Relaxed structures from a DFT study of an adlayer of MeCp on Pt(111)

They can include metastable forms and reference structures, such as a clean host or a free molecule. Learned potentials proposed many of the starting structures, and made any amorphous part.

A slab (C24H28Pt76), relaxed in rev-vdW-DF2 with the first 38 atoms held:
128
Lattice="12.1874 0 0 -6.0937 10.5546 0 0 0 27.5" pbc="T T F"
Pt 0 0 6
Pt 4.811 0.555 6
Pt 9.622 1.111 6
Pt 2.245 1.667 6
Pt 7.056 2.222 6
Pt -0.321 2.777 6
Pt 4.49 3.333 6
Pt 9.301 3.889 6
Pt 1.924 4.444 6
Pt 6.735 5 6
Pt -0.641 5.555 6
Pt 4.169 6.111 6
Pt -3.207 6.666 6
Pt 1.604 7.222 6
Pt 6.414 7.777 6
Pt -0.962 8.333 6
Pt 3.849 8.888 6
Pt -3.528 9.444 6
Pt 1.283 9.999 6
Pt 3.207 0.37 8.283
Pt 8.018 0.926 8.283
Pt 0.641 1.481 8.283
Pt 5.452 2.037 8.283
Pt 10.263 2.592 8.283
Pt 2.886 3.148 8.283
Pt 7.697 3.703 8.283
Pt 0.321 4.259 8.283
Pt 5.132 4.814 8.283
Pt -2.245 5.37 8.283
Pt 2.566 5.925 8.283
Pt 7.377 6.481 8.283
Pt 0 7.036 8.283
Pt 4.811 7.592 8.283
Pt -2.566 8.147 8.283
Pt 2.245 8.703 8.283
Pt -5.132 9.258 8.283
Pt -0.321 9.814 8.283
Pt 4.49 10.369 8.283
Pt 1.582 0.142 10.524
Pt 11.245 1.273 10.547
Pt 3.874 1.811 10.496
Pt 6.109 3.528 10.497
Pt -1.875 9.594 10.511
Pt 6.435 0.725 10.575
Pt 8.702 2.462 10.552
Pt 1.242 2.973 10.58
Pt 3.501 4.637 10.565
Pt 8.364 5.203 10.57
Pt 0.982 5.742 10.554
Pt 5.718 6.287 10.579
Pt 3.248 7.455 10.593
Pt -4.163 7.901 10.567
Pt 0.677 8.51 10.557
Pt 5.488 9.051 10.648
Pt 2.892 10.194 10.556
Pt -1.279 4.097 10.689
Pt -1.567 6.847 10.651
Pt 2.323 1.579 12.726
Pt 4.519 3.26 12.748
Pt -3.397 9.425 12.715
Pt 9.547 1.174 12.775
Pt 7.04 2.234 12.8
Pt 6.644 4.922 12.796
Pt 1.688 7.318 12.821
Pt 4.819 0.571 12.94
Pt 1.96 4.22 12.911
Pt -0.429 2.646 12.967
Pt -0.425 5.576 13.008
Pt 4.088 6.127 13.044
Pt -2.952 6.759 12.98
Pt 6.463 7.59 12.956
Pt -0.812 8.444 12.985
Pt 3.913 9.021 13.022
Pt 1.342 10.068 12.97
Pt -5.872 10.404 13.002
Pt 9.216 4 13.071
C 10.047 0.943 14.76
C 7.086 5.264 14.78
C 1.741 6.69 14.792
C -0.854 1.719 14.863
C 2.685 4.536 14.948
C 0.607 5.695 14.881
C 3.07 5.967 14.93
C 7.021 6.77 14.851
C -0.512 9.267 14.886
C 4.252 10.019 14.883
C 1.272 4.384 14.979
C 8.528 4.816 14.959
C -2.897 6.09 15.027
C -3.771 7.212 14.993
C -1.339 10.521 15.007
C 0.201 0.704 15.088
C 0.892 9.804 15.051
C 5.713 9.957 15.053
H 2.153 1.644 15.289
H 0.773 3.495 15.345
H 3.373 3.762 15.275
H -3.492 8.217 15.316
H -2.395 10.409 15.256
H 9.217 1.326 15.35
H 6.357 4.713 15.387
H 1.681 9.143 15.4
H 5.029 2.969 15.544
H -1.899 6.13 15.454
H 6.28 7.189 15.54
H 1.633 7.54 15.468
H 6.224 9.093 15.472
H -0.871 2.565 15.565
H -0.159 5.917 15.637
H -0.789 8.443 15.574
H 3.638 9.449 15.595
C 6.847 0.502 15.784
C 5.554 0.934 15.771
C 1.457 0.997 15.849
H 8.128 2.966 15.992
H 4.213 7.46 16.023
H 1.982 0.066 16.102
C 8.737 3.868 16.122
C 3.904 6.41 16.118
H 9.789 3.58 16.244
H 4.799 5.787 16.248
H 7.664 1.01 16.291
C 5.065 2.212 16.35
H 1.195 1.503 16.796
H 4.055 2.12 16.778
H 3.298 6.318 17.04
H 5.748 2.583 17.129
H 8.413 4.364 17.058

A slab (C30H35Pt76), relaxed in rev-vdW-DF2 with the first 38 atoms held:
141
Lattice="12.1874 0 0 -6.0937 10.5546 0 0 0 27.5" pbc="T T F"
Pt 0 0 6
Pt 4.811 0.555 6
Pt 9.622 1.111 6
Pt 2.245 1.667 6
Pt 7.056 2.222 6
Pt -0.321 2.777 6
Pt 4.49 3.333 6
Pt 9.301 3.889 6
Pt 1.924 4.444 6
Pt 6.735 5 6
Pt -0.641 5.555 6
Pt 4.169 6.111 6
Pt -3.207 6.666 6
Pt 1.604 7.222 6
Pt 6.414 7.777 6
Pt -0.962 8.333 6
Pt 3.849 8.888 6
Pt -3.528 9.444 6
Pt 1.283 9.999 6
Pt 3.207 0.37 8.283
Pt 8.018 0.926 8.283
Pt 0.641 1.481 8.283
Pt 5.452 2.037 8.283
Pt 10.263 2.592 8.283
Pt 2.886 3.148 8.283
Pt 7.697 3.703 8.283
Pt 0.321 4.259 8.283
Pt 5.132 4.814 8.283
Pt -2.245 5.37 8.283
Pt 2.566 5.925 8.283
Pt 7.377 6.481 8.283
Pt 0 7.036 8.283
Pt 4.811 7.592 8.283
Pt -2.566 8.147 8.283
Pt 2.245 8.703 8.283
Pt -5.132 9.258 8.283
Pt -0.321 9.814 8.283
Pt 4.49 10.369 8.283
Pt 1.268 2.939 10.523
Pt 6.157 3.528 10.523
Pt 3.523 4.65 10.511
Pt 0.904 5.749 10.539
Pt -4.161 7.997 10.536
Pt 0.646 8.555 10.504
Pt 5.427 9.066 10.546
Pt 1.614 0.172 10.575
Pt 6.414 0.734 10.604
Pt 11.231 1.247 10.643
Pt 3.91 1.875 10.57
Pt 8.734 2.408 10.566
Pt -1.271 4.073 10.558
Pt 5.797 6.246 10.563
Pt -1.649 6.876 10.582
Pt 3.241 7.391 10.56
Pt -1.94 9.694 10.64
Pt 2.909 10.187 10.559
Pt 8.362 5.184 10.656
Pt 1.588 7.232 12.744
Pt 6.331 7.73 12.705
Pt 2.327 1.739 12.771
Pt 7.185 2.254 12.756
Pt 4.542 3.448 12.765
Pt 1.871 4.464 12.762
Pt -0.841 8.401 12.794
Pt -0.23 2.698 12.881
Pt -0.693 5.679 12.941
Pt -3.295 6.815 12.941
Pt 1.36 10.025 12.878
Pt -5.969 10.45 12.949
Pt 9.453 3.862 12.97
Pt 6.869 4.951 13.039
Pt 4.082 6.135 12.966
Pt 3.856 8.844 12.984
Pt 9.693 1.075 13.067
Pt -3.22 9.613 13.058
Pt 4.978 0.8 13.223
C 4.824 4.109 14.689
C 6.718 8.048 14.682
C -4.082 7.493 14.838
C -5.412 9.539 14.798
C 2.091 9.982 14.797
C -0.593 3.022 14.935
C -1.801 3.93 14.853
C -1.208 5.292 15.008
C 4.097 5.37 15.016
C 3.129 8.911 15.02
C 8.953 0.695 15.109
C 6.241 4.368 15.078
C -4.008 9.832 15.077
H 4.382 3.243 15.203
H 3.018 5.292 15.188
H 5.922 7.545 15.229
H 2.777 7.891 15.193
C -3.24 8.638 15.199
H 8.387 1.611 15.311
H -0.725 2.004 15.296
H 6.886 3.504 15.27
H -1.858 6.101 15.334
C 4.805 0.99 15.369
H 8.219 6.583 15.428
H 1.182 9.807 15.402
H 6.026 10.029 15.431
H -1.455 10.459 15.36
H 2.703 1.883 15.531
H 9.546 3.684 15.528
C 0.48 3.818 15.531
H -1.097 8.322 15.518
H 2.383 0.195 15.562
C 0.104 5.138 15.635
H 1.006 7.075 15.583
H 1.433 3.412 15.864
C 3.664 1.71 16.015
C 3.998 9.475 16.05
C 9.919 0.274 16.145
C 4.899 5.965 16.078
C -2.033 8.465 16.084
H 6.908 0.835 16.242
C 6.132 5.362 16.15
C 5.914 1.247 16.319
C 0.828 6.255 16.3
H 1.789 5.933 16.723
H -2.182 7.568 16.706
H 4.648 8.886 16.699
H 4.537 6.73 16.77
H -1.909 9.315 16.769
H 8.143 5.22 16.944
H 0.22 6.673 17.121
C 10.477 1.126 17.248
C 4.039 2.218 17.23
H 10.173 2.177 17.16
H -0.608 1.097 17.293
C 7.13 5.521 17.253
C 5.447 1.919 17.41
H 7.17 6.551 17.641
H 2.149 2.999 17.936
H 6.854 4.861 18.095
H 10.111 0.753 18.218
C 3.219 3.021 18.186
H 3.545 4.077 18.187
H 6.027 2.163 18.303
H 3.334 2.652 19.218

A slab (C30H35Pt76), relaxed in rev-vdW-DF2 with the first 38 atoms held:
141
Lattice="12.1874 0 0 -6.0937 10.5546 0 0 0 27.5" pbc="T T F"
Pt 0 0 6
Pt 4.811 0.555 6
Pt 9.622 1.111 6
Pt 2.245 1.667 6
Pt 7.056 2.222 6
Pt -0.321 2.777 6
Pt 4.49 3.333 6
Pt 9.301 3.889 6
Pt 1.924 4.444 6
Pt 6.735 5 6
Pt -0.641 5.555 6
Pt 4.169 6.111 6
Pt -3.207 6.666 6
Pt 1.604 7.222 6
Pt 6.414 7.777 6
Pt -0.962 8.333 6
Pt 3.849 8.888 6
Pt -3.528 9.444 6
Pt 1.283 9.999 6
Pt 3.207 0.37 8.283
Pt 8.018 0.926 8.283
Pt 0.641 1.481 8.283
Pt 5.452 2.037 8.283
Pt 10.263 2.592 8.283
Pt 2.886 3.148 8.283
Pt 7.697 3.703 8.283
Pt 0.321 4.259 8.283
Pt 5.132 4.814 8.283
Pt -2.245 5.37 8.283
Pt 2.566 5.925 8.283
Pt 7.377 6.481 8.283
Pt 0 7.036 8.283
Pt 4.811 7.592 8.283
Pt -2.566 8.147 8.283
Pt 2.245 8.703 8.283
Pt -5.132 9.258 8.283
Pt -0.321 9.814 8.283
Pt 4.49 10.369 8.283
Pt 1.286 2.963 10.512
Pt 6.145 3.54 10.524
Pt -4.156 7.99 10.533
Pt 0.643 8.566 10.495
Pt 5.422 9.059 10.531
Pt 1.616 0.178 10.563
Pt 6.413 0.749 10.606
Pt 11.225 1.248 10.598
Pt 3.919 1.892 10.566
Pt 8.739 2.427 10.566
Pt -1.264 4.097 10.56
Pt 3.465 4.664 10.569
Pt 0.911 5.748 10.573
Pt 5.782 6.234 10.562
Pt 3.238 7.396 10.563
Pt -1.947 9.701 10.613
Pt 2.905 10.198 10.555
Pt 8.371 5.194 10.662
Pt -1.623 6.867 10.651
Pt 2.33 1.753 12.739
Pt 1.585 7.302 12.722
Pt 6.303 7.728 12.695
Pt 7.197 2.282 12.755
Pt -0.247 2.639 12.771
Pt 4.524 3.484 12.774
Pt -0.832 8.544 12.798
Pt 1.376 10.085 12.885
Pt -5.984 10.437 12.906
Pt 9.502 3.882 12.99
Pt 1.747 4.46 12.967
Pt 6.894 4.958 13.025
Pt 4.043 6.146 12.995
Pt -3.328 6.868 12.965
Pt 3.844 8.867 12.981
Pt -3.242 9.646 13.044
Pt 9.699 1.101 13.076
Pt -0.733 5.858 13.057
Pt 4.973 0.843 13.211
C 4.872 4.144 14.692
C 6.673 8.087 14.67
C -0.326 3.166 14.76
C -5.455 9.578 14.769
C 2.096 10.036 14.81
C -1.665 3.87 14.864
C 0.767 4.193 14.887
C -4.13 7.537 14.85
C 3.121 8.95 15.023
C 8.975 0.739 15.117
C 6.302 4.355 15.057
C -1.325 5.291 15.059
C 4.187 5.42 15.054
C -4.054 9.876 15.057
H 4.411 3.286 15.2
H 6.921 3.467 15.227
C 0.09 5.479 15.15
H 5.872 7.592 15.216
H 2.759 7.935 15.191
C -3.295 8.683 15.212
H 8.413 1.654 15.337
H -0.194 2.248 15.339
H 3.123 5.353 15.287
H -1.518 10.506 15.345
C 4.749 1.036 15.351
H 1.186 9.878 15.417
H 5.98 10.077 15.387
H 2.331 0.246 15.535
H 2.648 1.954 15.461
H 9.767 3.439 15.534
H 1.619 3.936 15.532
H -2.039 5.992 15.483
H 8.158 6.633 15.451
H 0.615 7.563 15.515
H -1.157 8.453 15.535
C 3.598 1.769 15.965
C 0.725 6.569 15.966
C 4.01 9.502 16.039
C 9.965 0.306 16.122
C 6.247 5.333 16.147
C 5.036 5.978 16.107
H 1.794 6.38 16.112
C -2.096 8.529 16.103
H 6.839 0.885 16.259
C 5.84 1.295 16.322
H -2.2 7.605 16.693
H 4.67 8.907 16.672
H 4.707 6.732 16.826
H -2.013 9.363 16.814
H 8.28 5.17 16.878
H 0.255 6.596 16.965
H -0.455 1.099 17.112
H 10.345 2.213 17.091
C 10.631 1.157 17.163
C 3.951 2.286 17.182
C 7.269 5.418 17.237
C 5.354 1.978 17.398
H 7.295 6.41 17.715
H 2.059 3.151 17.752
H 7.03 4.676 18.02
C 3.104 3.112 18.093
H 3.484 4.149 18.148
H 10.348 0.803 18.167
H 5.916 2.23 18.299
H 3.111 2.716 19.122

A slab (C30H35Pt76), relaxed in rev-vdW-DF2 with the first 38 atoms held:
141
Lattice="12.1874 0 0 -6.0937 10.5546 0 0 0 27.5" pbc="T T F"
Pt 0 0 6
Pt 4.811 0.555 6
Pt 9.622 1.111 6
Pt 2.245 1.667 6
Pt 7.056 2.222 6
Pt -0.321 2.777 6
Pt 4.49 3.333 6
Pt 9.301 3.889 6
Pt 1.924 4.444 6
Pt 6.735 5 6
Pt -0.641 5.555 6
Pt 4.169 6.111 6
Pt -3.207 6.666 6
Pt 1.604 7.222 6
Pt 6.414 7.777 6
Pt -0.962 8.333 6
Pt 3.849 8.888 6
Pt -3.528 9.444 6
Pt 1.283 9.999 6
Pt 3.207 0.37 8.283
Pt 8.018 0.926 8.283
Pt 0.641 1.481 8.283
Pt 5.452 2.037 8.283
Pt 10.263 2.592 8.283
Pt 2.886 3.148 8.283
Pt 7.697 3.703 8.283
Pt 0.321 4.259 8.283
Pt 5.132 4.814 8.283
Pt -2.245 5.37 8.283
Pt 2.566 5.925 8.283
Pt 7.377 6.481 8.283
Pt 0 7.036 8.283
Pt 4.811 7.592 8.283
Pt -2.566 8.147 8.283
Pt 2.245 8.703 8.283
Pt -5.132 9.258 8.283
Pt -0.321 9.814 8.283
Pt 4.49 10.369 8.283
Pt 1.588 0.196 10.487
Pt 1.285 2.97 10.497
Pt 6.123 3.55 10.531
Pt -4.165 7.949 10.528
Pt 0.652 8.547 10.524
Pt -1.905 9.674 10.53
Pt 6.423 0.737 10.597
Pt 11.174 1.279 10.55
Pt 3.908 1.879 10.551
Pt 8.69 2.431 10.583
Pt -1.294 4.11 10.553
Pt 3.495 4.655 10.572
Pt 0.926 5.743 10.561
Pt -1.618 6.85 10.625
Pt 3.25 7.384 10.557
Pt 5.446 9.027 10.576
Pt 2.907 10.18 10.556
Pt 8.344 5.18 10.687
Pt 5.798 6.272 10.667
Pt 2.285 1.685 12.744
Pt -0.275 2.685 12.715
Pt 1.623 7.274 12.723
Pt -3.479 9.538 12.745
Pt 0.024 0.001 12.795
Pt 7.093 2.226 12.771
Pt 4.499 3.412 12.798
Pt -0.941 8.476 12.816
Pt 1.801 4.428 12.921
Pt 6.473 7.873 12.913
Pt 1.343 10.023 12.901
Pt 9.63 1.105 13.047
Pt 9.454 3.852 13.023
Pt -0.664 5.77 13.022
Pt 4.144 6.141 12.992
Pt -3.212 6.794 12.97
Pt 3.903 8.858 12.954
Pt 4.826 0.652 13.064
Pt 6.845 4.925 13.07
C -0.247 3.095 14.722
C 4.754 4.062 14.729
C 0.833 4.142 14.842
C 2.131 9.991 14.81
C -1.598 3.76 14.863
C 7.129 7.933 14.94
C -1.283 5.177 15.039
C 4.127 5.393 15.028
C -3.804 7.121 15.028
C 3.215 8.952 14.97
C 8.964 0.723 15.101
C 6.192 4.257 15.093
C 0.121 5.415 15.097
C 4.459 0.538 15.165
H -0.071 2.146 15.237
H 4.252 3.227 15.24
H 3.057 5.399 15.242
H 8.244 6.041 15.156
H 6.19 7.391 15.159
H 2.905 7.929 15.183
H -1.684 9.986 15.175
H 2.215 0.936 15.251
H 6.794 3.36 15.277
H 8.365 1.604 15.366
H 1.247 9.787 15.442
H 9.851 3.313 15.541
H 1.695 3.89 15.471
H -2 5.854 15.472
C 3.202 1.168 15.652
H 1.74 6.719 15.688
H 0.142 7.489 15.709
C -4.839 9.075 15.792
C 0.681 6.55 15.899
C 4.158 9.539 15.912
H -5.546 9.889 15.934
C 10.037 0.327 16.046
C -2.977 7.793 16.001
H 6.543 0.814 16.052
C 5.49 1.064 16.089
C 4.98 5.963 16.07
C 6.157 5.261 16.162
H -2.019 7.45 16.39
C -3.649 8.901 16.522
H 4.875 8.961 16.492
H 4.677 6.772 16.738
C 3.467 1.943 16.751
H -1.199 2.13 16.854
C 4.898 1.866 17.018
H 8.135 4.943 16.987
H 0.592 6.303 16.975
C 10.586 1.159 17.163
H 1.462 2.525 17.309
C 7.153 5.346 17.276
C 2.504 2.679 17.626
H 2.706 3.765 17.631
H 7.29 6.376 17.638
H 11.374 0.613 17.705
H -2.224 9.99 17.746
H 5.4 2.377 17.843
C -3.251 9.599 17.785
H 9.779 1.375 17.886
H -3.929 10.429 18.021
H 6.797 4.737 18.126
H -3.298 8.879 18.621
H 2.595 2.342 18.673

A slab (C30H35Pt76), relaxed in rev-vdW-DF2 with the first 38 atoms held:
141
Lattice="12.1874 0 0 -6.0937 10.5546 0 0 0 27.5" pbc="T T F"
Pt 0 0 6
Pt 4.811 0.555 6
Pt 9.622 1.111 6
Pt 2.245 1.667 6
Pt 7.056 2.222 6
Pt -0.321 2.777 6
Pt 4.49 3.333 6
Pt 9.301 3.889 6
Pt 1.924 4.444 6
Pt 6.735 5 6
Pt -0.641 5.555 6
Pt 4.169 6.111 6
Pt -3.207 6.666 6
Pt 1.604 7.222 6
Pt 6.414 7.777 6
Pt -0.962 8.333 6
Pt 3.849 8.888 6
Pt -3.528 9.444 6
Pt 1.283 9.999 6
Pt 3.207 0.37 8.283
Pt 8.018 0.926 8.283
Pt 0.641 1.481 8.283
Pt 5.452 2.037 8.283
Pt 10.263 2.592 8.283
Pt 2.886 3.148 8.283
Pt 7.697 3.703 8.283
Pt 0.321 4.259 8.283
Pt 5.132 4.814 8.283
Pt -2.245 5.37 8.283
Pt 2.566 5.925 8.283
Pt 7.377 6.481 8.283
Pt 0 7.036 8.283
Pt 4.811 7.592 8.283
Pt -2.566 8.147 8.283
Pt 2.245 8.703 8.283
Pt -5.132 9.258 8.283
Pt -0.321 9.814 8.283
Pt 4.49 10.369 8.283
Pt 3.881 1.843 10.508
Pt 1.273 2.966 10.506
Pt 6.133 3.538 10.514
Pt -4.156 7.979 10.541
Pt 0.654 8.562 10.498
Pt 5.421 9.06 10.544
Pt 1.6 0.157 10.557
Pt 6.415 0.751 10.595
Pt 11.217 1.249 10.595
Pt 8.731 2.432 10.57
Pt -1.28 4.104 10.562
Pt 3.453 4.668 10.558
Pt 0.904 5.75 10.574
Pt 5.78 6.251 10.551
Pt 3.248 7.389 10.582
Pt -1.945 9.679 10.621
Pt 2.907 10.197 10.554
Pt 8.351 5.194 10.695
Pt -1.628 6.861 10.653
Pt 2.292 1.729 12.718
Pt 4.449 3.39 12.668
Pt 1.613 7.277 12.729
Pt 6.309 7.734 12.723
Pt 7.183 2.312 12.764
Pt -0.275 2.656 12.759
Pt -0.813 8.526 12.797
Pt 1.387 10.087 12.874
Pt -5.991 10.444 12.912
Pt 9.461 3.909 13.006
Pt 1.771 4.447 12.973
Pt 6.748 4.982 13.01
Pt 4.095 6.077 13.029
Pt -3.335 6.858 12.988
Pt 3.849 8.859 12.993
Pt 4.998 0.822 13.145
Pt 9.688 1.116 13.071
Pt -0.724 5.847 13.054
Pt -3.224 9.636 13.05
C 6.72 8.123 14.694
C -0.356 3.159 14.753
C -5.433 9.619 14.786
C 2.09 10.065 14.803
H 5.872 3.5 14.873
C -1.681 3.886 14.871
C 0.755 4.163 14.869
C -4.071 7.597 14.869
C 5.891 4.594 14.985
H 3.662 4.669 15.02
C 3.111 8.98 15.018
C 8.967 0.768 15.112
C -1.315 5.302 15.067
C 4.562 5.293 15.092
C 0.105 5.461 15.126
C -4.034 9.952 15.058
C 4.783 1.202 15.243
H 2.738 7.971 15.187
C -3.243 8.772 15.188
H 4.496 0.145 15.329
H 8.407 1.685 15.327
H -0.235 2.233 15.321
H 2.728 2.19 15.258
H 5.927 7.624 15.252
H -1.088 8.602 15.443
H 1.175 9.908 15.405
H 5.995 10.106 15.406
H 2.346 0.347 15.499
H 9.749 3.464 15.545
H 1.601 3.905 15.518
H -2.011 6.016 15.498
H 8.226 6.721 15.518
H 0.568 7.531 15.642
C 3.691 2.074 15.756
H 1.91 6.368 15.793
C 0.83 6.504 15.919
C -2.011 8.643 16.044
C 4.003 9.529 16.033
C 9.957 0.333 16.118
C 6.679 5.083 16.079
H 6.828 0.918 16.224
C 5.876 1.427 16.223
C 4.674 6.149 16.232
H 7.679 4.721 16.324
H 3.874 6.768 16.638
H -2.068 7.713 16.628
H 4.662 8.93 16.662
C 5.949 6.021 16.82
H -1.926 9.474 16.759
C 4.056 2.637 16.948
H 0.593 6.366 16.991
H -0.469 1.164 17.093
H 10.291 2.226 17.131
C 10.616 1.179 17.167
C 5.423 2.228 17.228
H 2.185 3.554 17.528
H 6.864 7.765 17.696
C 3.226 3.467 17.873
H 3.638 4.486 17.973
C 6.447 6.788 18.005
H 5.978 2.497 18.129
H 10.368 0.788 18.166
H 7.246 6.245 18.53
H 5.64 6.993 18.725
H 3.208 3.026 18.883

A slab (Pt76), relaxed in rev-vdW-DF2 with the first 38 atoms held:
76
Lattice="12.1874 0 0 -6.0937 10.5546 0 0 0 27.5" pbc="T T F"
Pt 0 0 6
Pt 4.811 0.555 6
Pt 9.622 1.111 6
Pt 2.245 1.667 6
Pt 7.056 2.222 6
Pt -0.321 2.777 6
Pt 4.49 3.333 6
Pt 9.301 3.889 6
Pt 1.924 4.444 6
Pt 6.735 5 6
Pt -0.641 5.555 6
Pt 4.169 6.111 6
Pt -3.207 6.666 6
Pt 1.604 7.222 6
Pt 6.414 7.777 6
Pt -0.962 8.333 6
Pt 3.849 8.888 6
Pt -3.528 9.444 6
Pt 1.283 9.999 6
Pt 3.207 0.37 8.283
Pt 8.018 0.926 8.283
Pt 0.641 1.481 8.283
Pt 5.452 2.037 8.283
Pt 10.263 2.592 8.283
Pt 2.886 3.148 8.283
Pt 7.697 3.703 8.283
Pt 0.321 4.259 8.283
Pt 5.132 4.814 8.283
Pt -2.245 5.37 8.283
Pt 2.566 5.925 8.283
Pt 7.377 6.481 8.283
Pt 0 7.036 8.283
Pt 4.811 7.592 8.283
Pt -2.566 8.147 8.283
Pt 2.245 8.703 8.283
Pt -5.132 9.258 8.283
Pt -0.321 9.814 8.283
Pt 4.49 10.369 8.283
Pt 1.608 0.184 10.543
Pt 6.419 0.74 10.543
Pt 11.229 1.295 10.543
Pt 3.853 1.851 10.543
Pt 8.664 2.406 10.543
Pt 1.287 2.961 10.543
Pt 6.098 3.517 10.543
Pt -1.279 4.073 10.542
Pt 3.532 4.628 10.543
Pt 8.342 5.183 10.543
Pt 0.967 5.739 10.543
Pt 5.777 6.295 10.543
Pt -1.6 6.851 10.542
Pt 3.211 7.406 10.543
Pt -4.166 7.961 10.543
Pt 0.646 8.517 10.543
Pt 5.456 9.072 10.543
Pt -1.92 9.628 10.543
Pt 2.89 10.183 10.543
Pt 0.011 0.012 12.836
Pt 4.823 0.567 12.837
Pt 9.633 1.123 12.837
Pt 2.257 1.678 12.836
Pt 7.068 2.234 12.837
Pt -0.309 2.789 12.835
Pt 4.502 3.345 12.837
Pt 9.313 3.901 12.837
Pt 1.936 4.456 12.836
Pt 6.747 5.011 12.837
Pt -0.63 5.567 12.835
Pt 4.181 6.122 12.837
Pt -3.196 6.678 12.834
Pt 1.615 7.233 12.837
Pt 6.426 7.789 12.836
Pt -0.95 8.344 12.837
Pt 3.86 8.9 12.837
Pt -3.516 9.455 12.837
Pt 1.294 10.011 12.837
